Relaxed structures: Pm-3n W(110) on Cmcm Sr2Ta2O7(010)

2 cells of W(110) on 3 of Sr2Ta2O7(010), with [1-10] along [10-1]; the film is strained by −2.2% and −3.8% in the plane and +2.8% along its normal. The learned potential PET-MAD placed the film on the substrate, for up to three pairs of terminations. DFT then relaxed up to 6 Å on each side of the interface, with the rest of the substrate held and the rest of the film rigid, and the same atoms of each slab alone.

The interface (O84Sr24Ta24W64), relaxed in r2SCAN+rVV10:
196
Lattice="3.9549 5.6893 0 -7.9098 5.6893 0 0 0 53.76" pbc="T T F"
O -1.976 2.858 6.806
O 1.979 2.858 6.806
O -5.932 5.657 6.818
O -1.977 5.657 6.818
O 1.978 5.657 6.818
O -1.976 8.547 6.806
Sr -3.955 4.257 7.312
Sr 0 4.257 7.312
Sr -3.955 9.946 7.312
Ta -5.931 7.107 7.925
Ta -1.976 7.107 7.925
Ta 1.979 7.107 7.925
O 0 1.422 8.288
O -3.955 7.112 8.288
O 0 7.112 8.288
O -1.98 2.824 9.647
O -5.935 8.513 9.647
O -1.98 8.513 9.647
O -5.933 5.72 9.655
O -1.978 5.72 9.655
O 1.977 5.72 9.655
Sr 0.005 1.424 10.891
Ta -5.928 4.268 10.879
Ta -1.973 4.268 10.879
Ta 1.982 4.268 10.879
Sr -3.95 7.113 10.891
Sr 0.005 7.113 10.891
O -3.955 4.267 11.088
O 0 4.267 11.088
O -3.955 9.956 11.088
O -1.977 2.845 12.369
O 1.977 2.845 12.369
O -5.932 5.689 12.369
O -1.977 5.689 12.369
O 1.977 5.689 12.369
O -1.977 8.534 12.369
O 0 1.422 13.65
O -3.955 7.112 13.65
O 0 7.112 13.65
Sr -3.955 4.267 13.824
Sr 0 4.267 13.824
Sr -3.955 9.956 13.824
Ta -1.977 1.422 13.866
Ta -5.932 7.112 13.866
Ta -1.977 7.112 13.866
O -1.977 2.893 15.074
O 1.977 2.893 15.074
O -5.932 5.641 15.074
O -1.977 5.641 15.074
O 1.977 5.641 15.074
O -1.977 8.582 15.074
O -3.955 4.267 16.433
O 0 4.267 16.433
O -3.955 9.956 16.433
Ta -5.932 4.267 16.72
Ta -1.977 4.267 16.72
Ta 1.977 4.267 16.72
O -1.977 2.907 17.991
O 1.977 2.907 17.991
O -5.932 5.627 17.991
O -1.977 5.627 17.991
O 1.977 5.627 17.991
O -1.977 8.596 17.991
Sr 0 1.422 18.157
Sr -3.955 7.112 18.157
Sr 0 7.112 18.157
Sr -5.932 4.267 20.173
Sr -1.977 4.267 20.173
Sr 1.977 4.267 20.173
O 0 0.062 20.339
O 0 2.783 20.339
O -3.955 5.751 20.339
O 0 5.751 20.339
O -3.955 8.472 20.339
O 0 8.472 20.339
Ta 0 1.422 21.611
Ta -3.955 7.112 21.611
Ta 0 7.112 21.611
O -1.977 1.422 21.897
O -5.932 7.112 21.897
O -1.977 7.112 21.897
O 0 0.048 23.257
O 0 2.796 23.257
O -3.955 5.737 23.257
O 0 5.737 23.257
O -3.955 8.486 23.257
O 0 8.486 23.257
Sr -1.977 1.422 24.507
Ta -3.955 4.267 24.465
Ta 0 4.267 24.465
Sr -5.932 7.112 24.507
Sr -1.977 7.112 24.507
Ta -3.955 9.956 24.465
O -5.932 4.267 24.68
O -1.977 4.267 24.68
O 1.977 4.267 24.68
O 0 0 25.962
O -3.955 2.845 25.962
O 0 2.845 25.962
O -3.955 5.689 25.962
O 0 5.689 25.962
O -3.955 8.534 25.962
O -1.977 1.422 27.342
O -5.924 7.104 27.297
O -1.985 7.119 27.295
Ta 0.001 1.418 27.405
Sr -5.932 4.267 27.407
Sr -2.001 4.261 27.398
Sr 2.001 4.272 27.397
Ta -3.954 7.112 27.421
Ta -0.001 7.115 27.404
O -4.022 2.938 28.63
O -3.888 11.285 28.629
O 0.102 2.867 28.726
O -0.103 5.667 28.727
O -3.933 5.696 28.758
O -3.973 8.528 28.758
O -1.964 4.117 30.03
O 1.966 4.412 30.027
O -5.932 4.269 30.088
Ta 0.001 4.267 30.229
Ta -3.922 4.149 30.295
Ta -3.987 10.074 30.295
Sr -5.872 7.024 30.648
Sr -2.035 7.198 30.643
O 0.059 0.133 31.38
O -0.063 8.402 31.382
O 0.218 2.882 31.558
O -3.806 5.629 31.559
O -0.213 5.653 31.557
O -4.1 8.594 31.558
Sr -1.977 1.427 31.786
W 0.607 3.018 33.534
W -0.599 5.518 33.534
W -3.398 5.822 33.519
W -4.504 8.403 33.519
W -5.971 6.405 34.417
W -1.929 7.82 34.416
W -2.007 3.586 34.491
W 2.017 4.952 34.49
W -0.478 1.462 35.358
W -4.454 4.306 35.367
W 0.488 7.074 35.359
W -3.446 9.92 35.366
W 0.005 4.268 36.303
W -1.973 5.696 36.301
W -3.95 7.113 36.268
W -5.928 8.53 36.301
W -2.474 2.847 37.196
W -6.425 5.702 37.19
W 2.484 5.689 37.195
W -1.475 8.523 37.191
W -0.002 2.133 38.137
W -3.96 4.979 38.129
W 0.013 6.403 38.136
W -3.94 9.246 38.129
W -1.474 4.277 39.045
W 1.484 4.259 39.044
W -5.429 7.122 39.045
W -2.471 7.104 39.044
W -1.97 1.425 39.962
W -3.952 2.843 39.975
W -5.925 4.27 39.962
W -7.907 5.688 39.975
W 0.505 2.856 40.891
W -3.45 5.701 40.891
W -0.494 5.682 40.891
W -4.449 8.527 40.891
W -1.974 3.558 41.797
W 1.982 4.98 41.8
W -5.929 6.403 41.797
W -1.972 7.825 41.8
W -0.489 1.42 42.715
W -4.444 4.265 42.715
W 0.499 7.115 42.715
W -3.456 9.96 42.715
W 0.008 4.268 43.616
W -1.971 5.687 43.623
W -3.946 7.112 43.616
W -5.926 8.531 43.623
W -2.442 2.875 44.511
W -6.397 5.72 44.511
W 2.457 5.66 44.512
W -1.498 8.505 44.512
W 0.021 2.158 45.508
W -3.934 5.002 45.508
W -0.005 6.376 45.51
W -3.96 9.221 45.51
W 1.463 4.208 46.365
W -1.448 4.319 46.368
W -2.492 7.053 46.365
W -5.403 7.163 46.368
W -1.963 1.421 47.065
W -3.943 2.839 47.053
W -5.918 4.266 47.065
W -7.898 5.683 47.053

The strained slab of Pm-3n W(110) alone (W64), relaxed in r2SCAN+rVV10:
64
Lattice="3.9549 5.6893 0 -7.9098 5.6893 0 0 0 26.88" pbc="T T F"
W 0.637 3.036 6.725
W -0.617 5.502 6.725
W -3.318 5.881 6.725
W -4.572 8.346 6.726
W -2.008 3.502 7.403
W 2.027 5.037 7.403
W -5.963 6.347 7.403
W -1.928 7.881 7.403
W -0.48 1.432 8.4
W -4.435 4.277 8.4
W 0.498 7.107 8.4
W -3.457 9.951 8.4
W 0.009 4.269 9.301
W -1.968 5.692 9.305
W -3.946 7.114 9.301
W -5.923 8.536 9.305
W -2.46 2.854 10.208
W -6.415 5.699 10.208
W 2.479 5.685 10.208
W -1.476 8.529 10.208
W 0.008 2.137 11.148
W -3.947 4.982 11.148
W 0.011 6.402 11.147
W -3.944 9.246 11.147
W -1.47 4.279 12.063
W 1.488 4.261 12.062
W -5.425 7.123 12.063
W -2.467 7.106 12.062
W -1.966 1.427 12.98
W -3.948 2.844 12.993
W -5.921 4.271 12.98
W -7.903 5.689 12.993
W 0.508 2.858 13.909
W -3.447 5.702 13.909
W -0.49 5.684 13.909
W -4.445 8.528 13.909
W -1.97 3.559 14.815
W 1.986 4.981 14.818
W -5.925 6.404 14.815
W -1.969 7.826 14.818
W -0.485 1.422 15.732
W -4.44 4.266 15.732
W 0.503 7.116 15.734
W -3.452 9.961 15.734
W 0.012 4.269 16.634
W -1.967 5.688 16.641
W -3.943 7.114 16.634
W -5.922 8.533 16.641
W -2.438 2.877 17.529
W -6.393 5.721 17.529
W 2.461 5.662 17.53
W -1.494 8.506 17.53
W 0.025 2.159 18.526
W -3.93 5.004 18.526
W -0.001 6.378 18.528
W -3.956 9.222 18.528
W 1.467 4.21 19.383
W -1.445 4.32 19.386
W -2.488 7.054 19.383
W -5.4 7.165 19.386
W -1.959 1.423 20.083
W -3.939 2.84 20.07
W -5.914 4.268 20.083
W -7.894 5.685 20.07

The interface (O84Sr24Ta24W64), relaxed in r2SCAN+rVV10:
196
Lattice="3.9549 5.6893 0 -7.9098 5.6893 0 0 0 53.76" pbc="T T F"
O -1.976 2.858 6.726
O 1.979 2.858 6.726
O -5.932 5.657 6.738
O -1.977 5.657 6.738
O 1.978 5.657 6.738
O -1.976 8.547 6.726
Sr -3.955 4.257 7.231
Sr 0 4.257 7.231
Sr -3.955 9.946 7.231
Ta -5.931 7.107 7.844
Ta -1.976 7.107 7.844
Ta 1.979 7.107 7.844
O 0 1.422 8.207
O -3.955 7.112 8.207
O 0 7.112 8.207
O -1.98 2.824 9.566
O -5.933 5.72 9.574
O -1.978 5.72 9.574
O 1.977 5.72 9.574
O -5.935 8.513 9.566
O -1.98 8.513 9.566
Sr 0.005 1.424 10.811
Ta -5.928 4.268 10.798
Ta -1.973 4.268 10.798
Ta 1.982 4.268 10.798
Sr -3.95 7.113 10.811
Sr 0.005 7.113 10.811
O -3.955 4.267 11.007
O 0 4.267 11.007
O -3.955 9.956 11.007
O -1.977 2.845 12.288
O 1.977 2.845 12.288
O -5.932 5.689 12.288
O -1.977 5.689 12.288
O 1.977 5.689 12.288
O -1.977 8.534 12.288
O 0 1.422 13.57
O -3.955 7.112 13.57
O 0 7.112 13.57
Sr -3.955 4.267 13.743
Sr 0 4.267 13.743
Sr -3.955 9.956 13.743
Ta -1.977 1.422 13.785
Ta -5.932 7.112 13.785
Ta -1.977 7.112 13.785
O -1.977 2.893 14.993
O 1.977 2.893 14.993
O -5.932 5.641 14.993
O -1.977 5.641 14.993
O 1.977 5.641 14.993
O -1.977 8.582 14.993
O -3.955 4.267 16.353
O 0 4.267 16.353
O -3.955 9.956 16.353
Ta -5.932 4.267 16.639
Ta -1.977 4.267 16.639
Ta 1.977 4.267 16.639
O -1.977 2.907 17.911
O 1.977 2.907 17.911
O -5.932 5.627 17.911
O -1.977 5.627 17.911
O 1.977 5.627 17.911
O -1.977 8.596 17.911
Sr 0 1.422 18.077
Sr -3.955 7.112 18.077
Sr 0 7.112 18.077
Sr -5.932 4.267 20.093
Sr -1.977 4.267 20.093
Sr 1.977 4.267 20.093
O 0 0.062 20.259
O 0 2.783 20.259
O -3.955 5.751 20.259
O 0 5.751 20.259
O -3.955 8.472 20.259
O 0 8.472 20.259
Ta 0 1.422 21.53
Ta -3.955 7.112 21.53
Ta 0 7.112 21.53
O -1.977 1.422 21.817
O -5.932 7.112 21.817
O -1.977 7.112 21.817
O 0 0.048 23.176
O 0 2.796 23.176
O -3.955 5.737 23.176
O 0 5.737 23.176
O -3.955 8.486 23.176
O 0 8.486 23.176
Sr -1.977 1.422 24.426
Ta -3.955 4.267 24.384
Ta 0 4.267 24.384
Sr -5.932 7.112 24.426
Sr -1.977 7.112 24.426
Ta -3.955 9.956 24.384
O -5.932 4.267 24.6
O -1.977 4.267 24.6
O 1.977 4.267 24.6
O 0 0 25.881
O -3.955 2.845 25.881
O 0 2.845 25.881
O -3.955 5.689 25.881
O 0 5.689 25.881
O -3.955 8.534 25.881
O 1.993 7.049 27.246
O -5.939 7.127 27.232
Ta 0.009 1.431 27.288
Sr 1.982 4.234 27.286
Sr -2.011 4.316 27.338
O -1.979 7.139 27.319
Ta 0.002 7.129 27.299
Sr -1.987 9.935 27.3
Ta -3.964 7.066 27.366
O -4.07 5.532 28.538
O -0.044 2.929 28.6
O 0.084 5.641 28.613
O -3.712 2.809 28.702
O -7.842 5.708 28.72
O -4.118 8.534 28.679
O -1.956 9.547 29.838
Sr 1.941 6.888 30.041
O 1.998 4.284 30.071
O -2.039 4.694 30.061
Ta -0.093 4.379 30.152
Ta -3.863 9.905 30.203
Ta -4.005 4.178 30.252
Sr -6.082 7.451 30.388
O -0.42 2.768 31.142
O -4.466 5.855 31.111
O -3.352 2.781 31.483
O -7.479 5.652 31.483
O 0.169 5.638 31.556
Sr -2.075 6.804 31.571
O -3.894 8.625 31.607
W -1.538 2.517 32.797
W -5.496 5.314 32.773
W -0.131 0.529 33.496
W -4.044 3.362 33.475
W 0.693 5.738 33.592
W -3.606 8.725 33.629
W 0.237 3.15 34.645
W -1.739 4.552 34.646
W -3.718 5.976 34.634
W -5.709 7.361 34.65
W 2.701 4.558 35.181
W -1.242 7.435 35.204
W -2.279 1.655 35.327
W -2.272 10.163 35.323
W 0.218 0.979 36.333
W -3.733 3.822 36.339
W 0.241 5.301 36.372
W -3.73 8.133 36.385
W -1.268 3.114 37.234
W 1.73 3.176 37.221
W -5.227 5.945 37.241
W -2.226 6.019 37.212
W 0.218 7.401 38.146
W -1.751 8.818 38.147
W 2.206 5.981 38.154
W -3.732 10.245 38.153
W 0.732 1.728 39.088
W -3.223 4.572 39.088
W -0.267 4.554 39.087
W -4.222 7.399 39.087
W -1.747 2.43 39.994
W 2.21 3.852 39.996
W -5.702 5.274 39.994
W -1.745 6.696 39.996
W -0.267 0.286 40.902
W -4.221 3.131 40.902
W 0.731 5.994 40.902
W -3.224 8.838 40.902
W 0.231 3.138 41.833
W -1.746 4.555 41.842
W -3.724 5.982 41.833
W -5.701 7.4 41.842
W -2.225 1.734 42.735
W -6.179 4.578 42.735
W 2.7 4.555 42.725
W -1.255 7.4 42.725
W 0.226 1 43.6
W -3.729 3.845 43.6
W 0.227 5.259 43.632
W -3.728 8.104 43.632
W 1.698 3.107 44.575
W -2.257 5.952 44.575
W -1.255 3.139 44.716
W -5.21 5.984 44.716
W 2.213 5.974 45.341
W 0.224 7.394 45.341
W -1.742 8.818 45.341
W -3.731 10.239 45.341
W 0.666 1.641 46.286
W -3.289 4.486 46.286
W -0.118 4.74 46.411
W -4.073 7.585 46.411
W 2.112 3.679 47.142
W -1.842 6.524 47.142

The strained slab of Pm-3n W(110) alone (W64), relaxed in r2SCAN+rVV10:
64
Lattice="3.9549 5.6893 0 -7.9098 5.6893 0 0 0 28" pbc="T T F"
W -1.819 2.289 6.81
W -5.774 5.134 6.81
W -0.123 0.48 7.57
W -4.078 3.324 7.57
W 0.628 5.9 7.698
W -3.327 8.745 7.698
W 0.222 3.122 8.594
W -1.729 4.534 8.587
W -3.733 5.966 8.594
W -5.683 7.379 8.587
W 2.684 4.532 9.194
W -1.271 7.376 9.194
W -2.264 1.667 9.382
W -6.219 4.511 9.382
W 0.233 0.986 10.338
W -3.722 3.831 10.338
W 0.24 5.265 10.373
W -3.715 8.11 10.373
W -1.244 3.129 11.241
W 1.742 3.152 11.213
W -5.199 5.974 11.242
W -2.213 5.997 11.213
W 2.216 5.967 12.157
W 0.232 7.394 12.156
W -1.739 8.812 12.157
W -3.723 10.239 12.156
W 0.744 1.721 13.092
W -0.255 4.548 13.091
W -3.211 4.566 13.092
W -4.21 7.392 13.091
W -1.735 2.423 13.998
W 2.221 3.845 14.001
W -5.69 5.268 13.998
W -1.733 6.69 14.001
W -0.255 0.28 14.906
W -4.21 3.125 14.906
W 0.743 5.987 14.906
W -3.212 8.832 14.906
W 0.243 3.131 15.837
W -1.735 4.549 15.846
W -3.712 5.976 15.837
W -5.689 7.393 15.846
W -2.213 1.728 16.739
W 2.711 4.549 16.729
W -6.168 4.572 16.739
W -1.243 7.393 16.729
W 0.238 0.994 17.604
W -3.717 3.839 17.604
W 0.239 5.253 17.636
W -3.716 8.097 17.636
W 1.71 3.101 18.579
W -2.245 5.946 18.579
W -1.243 3.133 18.72
W -5.198 5.978 18.72
W 2.225 5.967 19.345
W 0.236 7.388 19.345
W -1.73 8.812 19.345
W -3.719 10.232 19.345
W 0.678 1.635 20.291
W -3.277 4.479 20.291
W -0.106 4.734 20.415
W -4.061 7.578 20.415
W 2.124 3.673 21.146
W -1.831 6.518 21.146
